Relaxed structures: P63mc CdS(10-10) on Pnma Ca2GeO4(101)

3 cells of CdS(10-10) on 1 of Ca2GeO4(101), with [0001] along [010]; the film is strained by +0.4% and +0.1% in the plane and −0.3% along its normal. The learned potential PET-MAD placed the film on the substrate, for up to three pairs of terminations. DFT then relaxed up to 6 Å on each side of the interface, with the rest of the substrate held and the rest of the film rigid, and the same atoms of each slab alone.

The interface (32 Ca, 36 Cd, 16 Ge, 64 O and 36 S atoms), relaxed in r2SCAN+rVV10:
184
Lattice="6.7692 0 0 0 12.5038 0 0 0 53.76" pbc="T T F"
Ca 0.317 3.781 7.287
Ca 6.438 10.451 7.292
O 0.238 0.034 7.575
O 3.221 12.416 7.604
O 1.692 5.325 7.655
O 5.295 4.866 8.048
Ge 1.763 12.03 8.435
Ca 5.001 0.869 8.499
O 1.434 10.27 8.495
O 5.119 9.332 8.63
Ca 5.067 7.015 8.683
O 6.488 2.696 9.113
O 3.725 2.652 9.24
Ge 1.704 5.987 9.236
Ge 5.055 3.749 9.414
O 0.319 7.033 9.639
O 3.089 7.004 9.666
O 1.719 0.126 10.12
O 5.105 11.913 10.148
Ge 5.06 10.134 10.185
Ca 1.669 8.889 10.348
Ca 1.73 2.524 10.39
O 1.684 4.824 10.59
O 5.083 4.58 10.962
O 3.642 9.83 11.179
O 6.456 9.801 11.22
Ca 0.037 12.137 11.71
Ca 3.379 12.167 11.717
Ca 0.021 5.94 11.762
Ca 3.361 5.926 11.772
O 0.294 1.977 12.3
O 3.098 1.984 12.318
O 1.693 7.415 12.41
O 5.077 7.034 12.881
Ca 5.077 3.026 13.023
Ca 5.077 9.312 13.099
Ge 1.692 1.611 13.325
O 5.077 11.733 13.293
O 1.692 12.327 13.323
O 3.677 4.853 13.864
O 6.477 4.853 13.864
Ge 1.692 8.164 13.979
Ge 5.077 5.876 14.241
O 0.292 9.187 14.357
O 3.092 9.187 14.357
O 5.077 1.713 14.898
O 1.692 2.307 14.928
Ge 5.077 12.43 14.896
Ca 1.692 4.728 15.122
Ca 1.692 11.014 15.198
O 1.692 7.006 15.34
O 5.077 6.643 15.811
O 3.677 12.053 15.919
O 6.477 12.053 15.919
Ca 0 1.865 16.488
Ca 3.385 1.865 16.488
Ca 0 8.117 16.488
Ca 3.385 8.117 16.488
O 0.292 4.18 17.058
O 3.092 4.18 17.058
O 1.692 9.591 17.166
O 5.077 9.228 17.636
Ca 5.077 5.219 17.779
Ca 5.077 11.506 17.855
O 5.077 1.423 18.049
O 1.692 2.017 18.079
Ge 1.692 3.804 18.081
O 3.677 7.047 18.619
O 6.477 7.047 18.619
Ge 1.692 10.358 18.735
Ge 5.077 8.069 18.997
O 0.292 11.38 19.113
O 3.092 11.38 19.113
Ge 5.077 2.119 19.651
O 5.077 3.906 19.654
O 1.692 4.5 19.683
Ca 1.692 6.921 19.877
Ca 1.692 0.704 19.953
O 1.692 9.199 20.096
O 5.085 8.814 20.579
O 6.472 1.743 20.656
O 3.682 1.75 20.682
Ca 3.385 4.06 21.243
Ca -0.001 10.317 21.218
Ca 3.394 10.297 21.232
Ca 0.003 4.039 21.254
O 0.314 6.396 21.811
O 3.133 6.359 21.824
O 1.715 11.789 21.821
O 5.081 11.377 22.444
Ca 5.085 1.181 22.596
Ca 5.123 7.335 22.59
O 5.074 3.67 22.833
O 1.671 4.258 22.834
Ge 1.71 6.035 22.834
Ge 1.645 0.091 23.381
O 3.709 9.142 23.382
O 6.486 9.167 23.356
O 0.36 1.24 23.567
Ge 5.099 10.182 23.756
O 3.103 1.042 23.876
O 1.791 6.826 24.386
Ge 5.042 4.189 24.498
Ca 1.677 9.159 24.464
Ca 1.653 2.861 24.588
O 1.692 11.346 24.594
O 5.273 5.984 24.705
O 3.503 4.007 25.308
O 5.027 10.832 25.364
O 6.36 3.56 25.499
Ca 3.287 6.164 25.849
Ca 3.337 12.241 25.751
Cd 6.382 5.734 26.646
S 1.75 1.652 27.301
Cd 6.051 2.167 27.322
S 1.735 10.095 27.326
Cd 5.962 10.243 27.279
S 1.617 5.958 27.948
S 5.075 8 28.142
S 4.979 12.427 28.307
Cd 2.595 3.686 28.521
S 5.06 4.149 28.459
Cd 2.588 8.19 28.702
Cd 2.374 12.146 28.729
Cd 5.778 8.012 30.648
Cd 5.885 3.906 30.829
Cd 5.724 12.234 30.777
S 1.649 3.843 30.899
S 1.558 8.07 30.975
S 1.507 12.207 31.004
Cd 2.477 1.794 32.025
S 5.028 1.805 32.026
Cd 2.477 5.962 32.025
S 5.028 5.973 32.026
Cd 2.477 10.13 32.025
S 5.028 10.141 32.026
S 1.644 1.803 34.422
Cd 5.861 1.796 34.423
S 1.644 5.971 34.422
Cd 5.861 5.964 34.423
S 1.644 10.139 34.422
Cd 5.861 10.132 34.423
Cd 2.477 3.878 35.608
S 5.028 3.889 35.609
Cd 2.477 8.046 35.608
S 5.028 8.057 35.609
Cd 2.477 12.214 35.608
S 5.028 12.225 35.609
S 1.644 3.887 38.005
Cd 5.861 3.881 38.006
Cd 5.861 8.048 38.006
S 1.644 8.055 38.005
S 1.644 12.223 38.005
Cd 5.861 12.216 38.006
Cd 2.477 1.794 39.192
S 5.028 1.805 39.193
Cd 2.477 5.962 39.192
S 5.028 5.973 39.193
Cd 2.477 10.13 39.192
S 5.028 10.141 39.193
S 1.644 1.803 41.589
Cd 5.861 1.796 41.59
S 1.644 5.971 41.589
Cd 5.861 5.964 41.59
S 1.644 10.139 41.589
Cd 5.861 10.132 41.59
Cd 2.53 3.886 42.703
Cd 2.53 8.054 42.703
Cd 2.53 12.222 42.703
S 5.071 3.883 42.801
S 5.071 8.051 42.801
S 5.071 12.219 42.801
S 1.715 3.886 45.127
S 1.715 8.054 45.127
S 1.715 12.222 45.127
Cd 5.891 3.885 45.263
Cd 5.891 8.053 45.263
Cd 5.891 12.22 45.263
Cd 2.944 1.802 45.747
Cd 2.944 5.969 45.747
Cd 2.944 10.137 45.747
S 5.234 1.801 46.489
S 5.234 5.968 46.489
S 5.234 10.136 46.489

The strained slab of P63mc CdS(10-10) alone (36 Cd and 36 S atoms), relaxed in r2SCAN+rVV10:
72
Lattice="6.7692 0 0 0 12.5038 0 0 0 33.6" pbc="T T F"
S 1.83 1.802 7.12
S 1.828 5.97 7.117
S 1.83 10.137 7.119
Cd 6.309 1.796 7.863
Cd 6.308 5.965 7.862
Cd 6.309 10.132 7.863
Cd 2.492 3.887 8.34
Cd 2.493 8.054 8.34
Cd 2.493 12.222 8.341
S 5.084 3.882 8.483
S 5.085 8.05 8.483
S 5.085 12.217 8.484
S 1.678 3.875 10.811
S 1.679 8.043 10.81
S 1.678 12.21 10.81
Cd 5.908 3.882 10.905
Cd 5.909 8.05 10.906
Cd 5.908 12.219 10.906
Cd 2.469 1.788 12.019
S 5.02 1.799 12.02
Cd 2.469 5.956 12.019
S 5.02 5.967 12.02
Cd 2.469 10.124 12.019
S 5.02 10.135 12.02
S 1.636 1.797 14.415
Cd 5.853 1.79 14.417
S 1.636 5.965 14.415
Cd 5.853 5.958 14.417
S 1.636 10.133 14.415
Cd 5.853 10.126 14.417
Cd 2.469 3.872 15.602
S 5.02 3.883 15.603
Cd 2.469 8.04 15.602
S 5.02 8.051 15.603
Cd 2.469 12.208 15.602
S 5.02 12.219 15.603
S 1.636 3.881 17.999
Cd 5.853 3.874 18
S 1.636 8.049 17.999
Cd 5.853 8.042 18
S 1.636 12.217 17.999
Cd 5.853 12.21 18
Cd 2.469 1.788 19.186
S 5.02 1.799 19.187
Cd 2.469 5.956 19.186
S 5.02 5.967 19.187
Cd 2.469 10.124 19.186
S 5.02 10.135 19.187
S 1.636 1.797 21.583
Cd 5.853 1.79 21.584
S 1.636 5.965 21.583
Cd 5.853 5.958 21.584
S 1.636 10.133 21.583
Cd 5.853 10.126 21.584
Cd 2.522 3.88 22.696
Cd 2.522 8.047 22.696
Cd 2.522 12.215 22.696
S 5.063 3.877 22.795
S 5.063 8.045 22.795
S 5.063 12.213 22.795
S 1.707 3.88 25.12
S 1.707 8.048 25.12
S 1.707 12.216 25.12
Cd 5.883 3.878 25.257
Cd 5.883 8.047 25.257
Cd 5.883 12.214 25.257
Cd 2.936 1.795 25.741
Cd 2.936 5.963 25.741
Cd 2.936 10.131 25.741
S 5.226 1.795 26.483
S 5.226 5.962 26.483
S 5.226 10.13 26.483
